Relaxed crystal structures

FeTiB2O6 (Immm), relaxed in r2SCAN+U:
{"group": "Immm", "cell": {"a": 5.043, "b": 6.225, "c": 6.319}, "sites": [["Fe", "2a", 0, 0, 0], ["Ti", "2c", 0.5, 0.5, 0], ["B", "4j", 0.5, 0, 0.1689], ["O", "4h", 0, 0.3245, 0.5], ["O", "8m", 0.2528, 0, 0.2738]]}

FeTiB2O6 (C2/c), relaxed in r2SCAN+U:
{"group": "C2/c", "cell": {"a": 8.955, "b": 8.139, "c": 4.851, "beta": 106.28}, "sites": [["Fe", "4e", 0, 0.9011, 0.25], ["Ti", "4e", 0, 0.3276, 0.25], ["B", "8f", 0.2929, 0.0902, 0.2446], ["O", "8f", 0.1251, 0.1012, 0.1589], ["O", "8f", 0.3703, 0.2397, 0.3573], ["O", "8f", 0.3551, 1.0289, 0.0022]]}

MgTiB2O6 (C2/c), relaxed in r2SCAN+U:
{"group": "C2/c", "cell": {"a": 9.358, "b": 8.157, "c": 5.057, "beta": 112.62}, "sites": [["Mg", "4e", 0, 0.9037, 0.25], ["Ti", "4e", 0, 0.2918, 0.25], ["B", "8f", 0.2885, 0.0858, 0.3032], ["O", "8f", 0.1231, 0.1056, 0.1761], ["O", "8f", 0.3821, 0.2296, 0.3496], ["O", "8f", 0.3392, 0.9651, 0.1326]]}

FeTiB2O6 (P-1), relaxed in r2SCAN+U:
{"group": "P-1", "cell": {"a": 3.055, "b": 9.368, "c": 8.24, "alpha": 64.47, "beta": 77.74, "gamma": 92.64}, "sites": [["Fe", "2i", 0.6849, 0.086, 0.1031], ["Ti", "2i", 0.091, 0.2752, 0.2871], ["B", "2i", -0.0017, 0.2387, 0.6888], ["B", "2i", 0.2478, 0.3984, 0.8461], ["O", "2i", 0.1323, 0.9093, 0.1592], ["O", "2i", 0.5536, 0.1448, 0.3156], ["O", "2i", -0.0408, 0.2572, 0.5201], ["O", "2i", 0.751, 0.7226, 0.9853], ["O", "2i", 0.3309, 0.5567, 0.8099], ["O", "2i", 0.1492, 0.3716, 0.7049]]}

FeTiB2O6 (P2/c), relaxed in r2SCAN+U:
{"group": "P2/c", "cell": {"a": 5.665, "b": 4.682, "c": 7.264, "beta": 75.83}, "sites": [["Fe", "2a", 0, 0, 0], ["Ti", "2b", 0.5, 0.5, 0], ["B", "2f", 0.5, 0.0115, 0.25], ["B", "2e", 0, 0.5221, 0.25], ["O", "2f", 0.5, 0.7133, 0.25], ["O", "2e", 0, 0.812, 0.25], ["O", "4g", 0.3715, 0.1613, 0.4037], ["O", "4g", 0.8338, 0.6253, 0.8898]]}

FeTiB2O6 (P1), relaxed in r2SCAN+U:
{"group": "P1", "cell": {"a": 5.093, "b": 5.014, "c": 8.539, "alpha": 83.88, "beta": 83.63, "gamma": 102.5}, "sites": [["Fe", "1a", 0.9895, 0.9895, 0.115], ["Fe", "1a", 0.0469, 0.5448, 0.8748], ["Ti", "1a", 0.4959, 0.4924, 0.0939], ["Ti", "1a", 0.5395, 0.0383, 0.895], ["B", "1a", 0.2348, 0.1242, 0.4138], ["B", "1a", 0.7109, 0.5877, 0.4125], ["B", "1a", 0.9175, 0.2975, 0.5786], ["B", "1a", 0.4398, 0.8247, 0.5735], ["O", "1a", 0.733, 0.2399, 0.0498], ["O", "1a", 0.277, 0.7615, 0.0492], ["O", "1a", 0.304, 0.2875, 0.9386], ["O", "1a", 0.7595, 0.7655, 0.9407], ["O", "1a", 0.2372, 0.2268, 0.2601], ["O", "1a", 0.6897, 0.6669, 0.2587], ["O", "1a", 0.8159, 0.2883, 0.7326], ["O", "1a", 0.3629, 0.8527, 0.7272], ["O", "1a", 0.2935, 0.873, 0.4505], ["O", "1a", 0.7749, 0.3402, 0.4528], ["O", "1a", 0.1743, 0.2617, 0.5406], ["O", "1a", 0.6758, 0.7419, 0.5347]]}

MgTiB2O6 (P-31c), relaxed in r2SCAN+U:
{"group": "P-31c", "cell": {"a": 4.646, "c": 9.867}, "sites": [["Mg", "2c", "1/3", "2/3", 0.25], ["Ti", "2b", 0, 0, 0], ["B", "4f", "1/3", "2/3", 0.6137], ["O", "12i", 0.0453, 0.3632, 0.6177]]}
